Relaxed crystal structures

Nd3GaO6 (Cmc21), relaxed in HSE06:
{"group": "Cmc2_1", "cell": {"a": 9.216, "b": 11.553, "c": 5.594}, "sites": [["Nd", "8b", 0.193, 0.1063, 0], ["Nd", "4a", 0, 0.3962, 0.0439], ["Ga", "4a", 0, 0.1922, 0.4651], ["O", "8b", 0.3405, 0.0132, 0.27], ["O", "8b", 0.1534, 0.2608, 0.2986], ["O", "4a", 0, 0.0429, 0.3351], ["O", "4a", 0, 0.2142, 0.7914]]}

Nd2O3 (C2/m), relaxed in r2SCAN:
{"group": "C2/m", "cell": {"a": 14.435, "b": 3.693, "c": 9.017, "beta": 99.84}, "sites": [["Nd", "4i", 0.6347, 0, 0.4887], ["Nd", "4i", 0.6902, 0, 0.138], ["Nd", "4i", 0.966, 0, 0.1887], ["O", "4i", 0.1293, 0, 0.286], ["O", "4i", 0.8246, 0, 0.0266], ["O", "4i", 0.798, 0, 0.3728], ["O", "4i", 0.474, 0, 0.3445], ["O", "2b", 0, 0.5, 0]]}

Nd2O3 (Pmmn), relaxed in r2SCAN:
{"group": "Pmmn", "origin": 2, "cell": {"a": 13.093, "b": 3.933, "c": 9.089}, "sites": [["Nd", "4f", 0.1096, 0.25, 0.5807], ["Nd", "4f", 0.049, 0.25, 0.1518], ["Nd", "2b", 0.25, 0.75, 0.2821], ["Nd", "2b", 0.25, 0.75, 0.8822], ["O", "4f", 0.9227, 0.25, 0.6373], ["O", "4f", 0.9156, 0.25, -0.0249], ["O", "4f", 0.9032, 0.25, 0.29], ["O", "2a", 0.25, 0.25, 0.4286], ["O", "2a", 0.25, 0.25, 0.7501], ["O", "2a", 0.25, 0.25, 0.117]]}

Nd2O3 (Pmma), relaxed in r2SCAN:
{"group": "Pmma", "cell": {"a": 26.421, "b": 3.903, "c": 9.044}, "sites": [["Nd", "2e", 0.25, 0, 0.3757], ["Nd", "2e", 0.25, 0, 0.974], ["Nd", "4j", 0.1797, 0.5, 0.6709], ["Nd", "4j", 0.1521, 0.5, 0.2424], ["Nd", "4i", 0.0991, 0, 0.9328], ["Nd", "4i", 0.0704, 0, 0.5191], ["Nd", "4j", 0.0117, 0.5, 0.2035], ["O", "2f", 0.25, 0.5, 0.5207], ["O", "2f", 0.25, 0.5, 0.839], ["O", "2f", 0.25, 0.5, 0.208], ["O", "4i", 0.1643, 0, 0.457], ["O", "4i", 0.1685, 0, 0.1139], ["O", "4i", 0.1724, 0, 0.8002], ["O", "4j", 0.0842, 0.5, 0.7297], ["O", "4j", 0.0875, 0.5, 0.0674], ["O", "4j", 0.0786, 0.5, 0.3822], ["O", "2a", 0, 0, 0], ["O", "4i", 0.003, 0, 0.3409]]}

Nd2O3 (Cmc21), relaxed in r2SCAN:
{"group": "Cmc2_1", "cell": {"a": 3.638, "b": 14.552, "c": 5.988}, "sites": [["Nd", "4a", 0, 0.0459, 0.212], ["Nd", "4a", 0, 0.317, 0.2685], ["O", "4a", 0, 0.4706, 0.4267], ["O", "4a", 0, 0.1252, 0.551], ["O", "4a", 0, 0.8118, 0.5339]]}

NdYO3 (Cmc21), relaxed in r2SCAN:
{"group": "Cmc2_1", "cell": {"a": 3.529, "b": 14.326, "c": 5.866}, "sites": [["Nd", "4a", 0, 0.0496, 0.212], ["Y", "4a", 0, 0.3188, 0.2665], ["O", "4a", 0, 0.466, 0.4271], ["O", "4a", 0, 0.1237, 0.5628], ["O", "4a", 0, 0.804, 0.5281]]}

NdSmO3 (Cmc21), relaxed in r2SCAN:
{"group": "Cmc2_1", "cell": {"a": 3.594, "b": 14.465, "c": 5.94}, "sites": [["Nd", "4a", 0, 0.0472, 0.212], ["Sm", "4a", 0, 0.3174, 0.2685], ["O", "4a", 0, 0.4688, 0.4272], ["O", "4a", 0, 0.1247, 0.5558], ["O", "4a", 0, 0.8089, 0.532]]}

NdGdO3 (Cmc21), relaxed in r2SCAN:
{"group": "Cmc2_1", "cell": {"a": 3.567, "b": 14.416, "c": 5.912}, "sites": [["Nd", "4a", 0, 0.0483, 0.212], ["Gd", "4a", 0, 0.3183, 0.2673], ["O", "4a", 0, 0.4676, 0.4274], ["O", "4a", 0, 0.1235, 0.56], ["O", "4a", 0, 0.8068, 0.531]]}

NdSmO3 (Ibca), relaxed in r2SCAN:
{"group": "Ibca", "cell": {"a": 11.031, "b": 11.035, "c": 11.05}, "sites": [["Sm", "8b", 0.25, 0.25, 0.25], ["Sm", "8c", 0.968, 0, 0.25], ["Nd", "8d", 0.25, 0.9693, 0], ["Nd", "8e", 0, 0.25, 0.9684], ["O", "16f", 0.3903, 0.1495, 0.3771], ["O", "16f", 0.3794, 0.3908, 0.1524], ["O", "16f", 0.1507, 0.3783, 0.3881]]}

NdSmO3 (Cm), relaxed in r2SCAN:
{"group": "Cm", "cell": {"a": 14.429, "b": 3.642, "c": 8.943, "beta": 100.33}, "sites": [["Nd", "2a", 0.6347, 0, 0.4887], ["Nd", "2a", 0.3652, 0, 0.5133], ["Nd", "2a", 0.6897, 0, 0.1357], ["Sm", "2a", 0.3094, 0, 0.8626], ["Sm", "2a", 0.9662, 0, 0.1871], ["Sm", "2a", 0.0317, 0, 0.8148], ["O", "2a", 0.1267, 0, 0.282], ["O", "2a", 0.8718, 0, 0.7194], ["O", "2a", 0.8257, 0, 0.0266], ["O", "2a", 0.1752, 0, 0.9666], ["O", "2a", 0.7949, 0, 0.3746], ["O", "2a", 0.2072, 0, 0.6251], ["O", "2a", 0.472, 0, 0.3412], ["O", "2a", 0.5278, 0, 0.66], ["O", "2a", 0.5002, 0, 0.0004]]}
